Relaxed structures: Fm-3m NaCl(100) on I4/mmm Sm2O2Te(102)

4 cells of NaCl(100) on 1 of Sm2O2Te(102), with [011] along [010]; the film is strained by +1.7% and −4.6% in the plane and +0.7% along its normal. The learned potential PET-MAD placed the film on the substrate, for up to three pairs of terminations. DFT then relaxed up to 6 Å on each side of the interface, with the rest of the substrate held and the rest of the film rigid, and the same atoms of each slab alone.

The interface (28 Cl, 28 Na, 22 O, 22 Sm and 11 Te atoms), relaxed in r2SCAN+rVV10:
111
Lattice="3.9914 0 0 0 14.9798 0 0 0 50.4" pbc="T T F"
Sm 1.993 13.075 6.963
O 3.987 13.971 7.217
Te 3.976 10.525 7.314
O 0.002 6.775 7.453
Sm 1.994 7.651 7.987
Sm 0.001 4.845 8.575
Te 1.984 2.161 8.944
O 1.993 13.316 9.038
O 1.997 5.758 9.051
Sm 3.988 14.254 9.466
Sm 1.993 11.31 10.064
Te 0.014 8.514 10.609
O 3.99 12.274 10.605
O 0 4.826 10.729
Sm 1.995 5.678 11.301
Sm 3.99 2.775 11.677
O 1.996 3.7 12.227
O 1.996 11.19 12.227
Te 1.996 14.934 12.227
Sm 0 12.151 12.833
Sm 1.996 9.164 13.31
O 0 2.636 13.916
Te 0 6.381 13.916
O 0 10.126 13.916
Sm 1.996 3.598 14.521
Sm 0 0.611 14.999
O 1.996 1.573 15.604
O 1.996 9.062 15.604
Te 1.996 12.807 15.604
Sm 0 10.024 16.21
Sm 1.996 7.037 16.687
O 0 0.509 17.293
Te 0 4.254 17.293
O 0 7.999 17.293
Sm 1.996 1.471 17.899
Sm 0 13.464 18.376
O 1.996 6.936 18.982
Te 1.996 10.68 18.982
O 1.996 14.425 18.982
Sm 0 7.894 19.601
Sm 1.995 4.913 20.082
Te 0 2.16 20.679
O 3.991 5.866 20.7
O 3.991 13.342 20.657
Sm 1.995 14.356 21.241
Sm 3.99 11.315 21.76
O 1.995 12.292 22.284
O 1.995 4.795 22.387
Te 1.995 8.559 22.361
Sm 3.991 5.767 22.995
Sm 1.994 2.847 23.543
Te 3.99 0.024 23.896
O 3.99 3.763 24.109
O 3.99 11.427 24.18
Sm 1.994 12.42 24.466
Na 3.99 9.167 24.833
Cl 1.993 6.241 25.417
Na 3.989 4.458 26.329
Cl 1.993 2.547 26.648
Cl 1.994 10.112 26.61
Na 3.988 0.669 26.839
Cl 1.993 13.636 27.097
Na 3.989 11.743 27.205
Cl 3.987 4.481 29.415
Na 1.991 2.608 29.518
Cl 3.987 0.706 29.634
Na 1.991 6.343 29.614
Cl 3.987 8.148 29.641
Na 1.991 9.942 29.617
Cl 3.987 11.87 29.785
Na 1.991 13.794 29.779
Na 3.987 0.679 32.453
Cl 1.991 2.552 32.453
Na 3.987 4.424 32.453
Cl 1.991 6.297 32.453
Na 3.987 8.169 32.453
Cl 1.991 10.042 32.453
Na 3.987 11.914 32.453
Cl 1.991 13.787 32.453
Cl 3.987 0.679 35.249
Na 1.991 2.552 35.249
Cl 3.987 4.424 35.249
Na 1.991 6.297 35.249
Cl 3.987 8.169 35.249
Na 1.991 10.042 35.249
Cl 3.987 11.914 35.249
Na 1.991 13.787 35.249
Na 3.987 0.679 38.045
Cl 1.991 2.552 38.045
Na 3.987 4.424 38.045
Cl 1.991 6.297 38.045
Na 3.987 8.169 38.045
Cl 1.991 10.042 38.045
Na 3.987 11.914 38.045
Cl 1.991 13.787 38.045
Cl 3.989 0.68 40.827
Cl 3.989 4.425 40.827
Cl 3.989 8.17 40.827
Cl 3.989 11.915 40.827
Na 2 2.558 40.857
Na 2 6.303 40.857
Na 2 10.047 40.857
Na 2 13.792 40.857
Na 3.989 0.679 43.578
Na 3.989 4.424 43.578
Na 3.989 8.169 43.578
Na 3.989 11.914 43.578
Cl 1.993 2.551 43.689
Cl 1.993 6.295 43.689
Cl 1.993 10.04 43.689
Cl 1.993 13.785 43.689

The strained slab of Fm-3m NaCl(100) alone (28 Cl and 28 Na atoms), relaxed in r2SCAN+rVV10:
56
Lattice="3.9914 0 0 0 14.9798 0 0 0 30.24" pbc="T T F"
Cl 1.981 2.526 6.685
Cl 1.98 6.27 6.683
Cl 1.98 10.015 6.689
Cl 1.981 13.759 6.687
Na 3.977 0.652 6.795
Na 3.976 4.399 6.799
Na 3.976 8.146 6.798
Na 3.976 11.888 6.8
Cl 3.975 0.653 9.54
Na 1.979 2.527 9.502
Cl 3.975 4.399 9.541
Na 1.978 6.27 9.502
Cl 3.973 8.142 9.542
Na 1.978 10.016 9.509
Cl 3.974 11.888 9.542
Na 1.978 13.76 9.504
Na 3.975 0.656 12.321
Cl 1.98 2.528 12.321
Na 3.975 4.401 12.321
Cl 1.98 6.273 12.321
Na 3.975 8.146 12.321
Cl 1.98 10.018 12.321
Na 3.975 11.891 12.321
Cl 1.98 13.763 12.321
Cl 3.975 0.656 15.117
Na 1.98 2.528 15.117
Cl 3.975 4.401 15.117
Na 1.98 6.273 15.117
Cl 3.975 8.146 15.117
Na 1.98 10.018 15.117
Cl 3.975 11.891 15.117
Na 1.98 13.763 15.117
Na 3.975 0.656 17.912
Cl 1.98 2.528 17.912
Na 3.975 4.401 17.912
Cl 1.98 6.273 17.912
Na 3.975 8.146 17.912
Cl 1.98 10.018 17.912
Na 3.975 11.891 17.912
Cl 1.98 13.763 17.912
Cl 3.978 0.657 20.694
Na 1.989 2.534 20.725
Cl 3.978 4.402 20.694
Na 1.989 6.279 20.725
Cl 3.978 8.147 20.694
Na 1.989 10.024 20.725
Cl 3.978 11.892 20.694
Na 1.989 13.769 20.725
Na 3.977 0.656 23.445
Na 3.977 4.401 23.445
Na 3.977 8.146 23.445
Na 3.977 11.891 23.445
Cl 1.981 2.527 23.557
Cl 1.981 6.272 23.557
Cl 1.981 10.017 23.557
Cl 1.981 13.762 23.557
